Relaxed crystal structures

K2NaBN2 (C2/m), relaxed in HSE06:
{"group": "C2/m", "cell": {"a": 10.255, "b": 4.437, "c": 10.209, "beta": 118.29}, "sites": [["K", "4i", 0.0912, 0, 0.3845], ["K", "4i", 0.295, 0, 0.8011], ["Na", "4i", 0.3459, 0, 0.1238], ["B", "2a", 0, 0, 0], ["B", "2d", 0, 0.5, 0.5], ["N", "4i", 0.0823, 0, 0.9292], ["N", "4i", 0.3687, 0, 0.3757]]}

NaCdP (P4/nmm), relaxed in HSE06:
{"group": "P4/nmm", "origin": 2, "cell": {"a": 4.343, "c": 7.075}, "sites": [["Cd", "2a", 0.75, 0.25, 0], ["Na", "2c", 0.25, 0.25, 0.6374], ["P", "2c", 0.25, 0.25, 0.2275]]}

NaCdP (Pnma), relaxed in HSE06:
{"group": "Pnma", "cell": {"a": 7.4, "b": 4.358, "c": 7.805}, "sites": [["Na", "4c", 0.0178, 0.25, 0.6723], ["Cd", "4c", 0.1531, 0.25, 0.076], ["P", "4c", 0.7821, 0.25, 0.1079]]}

NaMgSb (Pnma), relaxed in HSE06:
{"group": "Pnma", "cell": {"a": 7.932, "b": 4.681, "c": 8.499}, "sites": [["Na", "4c", 0.0179, 0.25, 0.6708], ["Mg", "4c", 0.1439, 0.25, 0.07], ["Sb", "4c", 0.7805, 0.25, 0.1133]]}

NaCuTe (Pnma), relaxed in HSE06:
{"group": "Pnma", "cell": {"a": 7.645, "b": 4.501, "c": 7.764}, "sites": [["Na", "4c", 0.002, 0.25, 0.6912], ["Cu", "4c", 0.1538, 0.25, 0.0753], ["Te", "4c", 0.7856, 0.25, 0.1033]]}

NaLiCu2Te2 (P21/m), relaxed in HSE06:
{"group": "P2_1/m", "cell": {"a": 7.391, "b": 4.342, "c": 7.75, "beta": 89.66}, "sites": [["Li", "2e", 0.0196, 0.25, 0.6885], ["Na", "2e", 0.52, 0.25, 0.815], ["Cu", "2e", 0.1336, 0.25, 0.0641], ["Cu", "2e", 0.6196, 0.25, 0.4403], ["Te", "2e", 0.7763, 0.25, 0.1216], ["Te", "2e", 0.2542, 0.25, 0.3947]]}

NaLiCu2Te2 (P-4m2), relaxed in HSE06:
{"group": "P-4m2", "cell": {"a": 4.444, "c": 6.272}, "sites": [["Li", "1a", 0, 0, 0], ["Na", "1c", 0.5, 0.5, 0.5], ["Te", "1b", 0.5, 0.5, 0], ["Te", "1d", 0, 0, 0.5], ["Cu", "2g", 0, 0.5, 0.2365]]}

Na2CuAlAs2 (Pmc21), relaxed in HSE06:
{"group": "Pmc2_1", "cell": {"a": 4.069, "b": 8.478, "c": 7.611}, "sites": [["Na", "2a", 0, 0.3434, 0.012], ["Na", "2b", 0.5, -0.0376, 1.1515], ["Cu", "2a", 0, 0.679, 0.1041], ["Al", "2b", 0.5, 0.6627, 0.887], ["As", "2a", 0, 0.8386, 0.8419], ["As", "2b", 0.5, 0.592, 0.2266]]}

NaLiCu2Te2 (R3m), relaxed in HSE06:
{"group": "R3m", "cell": {"a": 4.384, "c": 23.485}, "sites": [["Te", "3a", 0, 0, 0], ["Te", "3a", 0, 0, 0.5137], ["Cu", "3a", 0, 0, 0.1608], ["Cu", "3a", 0, 0, 0.6292], ["Na", "3a", 0, 0, 0.7546], ["Li", "3a", 0, 0, 0.2706]]}

NaLi2Cu3Te3 (Imm2), relaxed in HSE06:
{"group": "Imm2", "cell": {"a": 4.398, "b": 13.223, "c": 6.242}, "sites": [["Na", "2a", 0, 0, 0], ["Li", "4d", 0, 0.3303, 0.0003], ["Te", "2a", 0, 0, 0.4972], ["Te", "4d", 0, 0.3311, 0.5046], ["Cu", "4d", 0, 0.171, 0.2582], ["Cu", "2b", 0, 0.5, 0.2327]]}
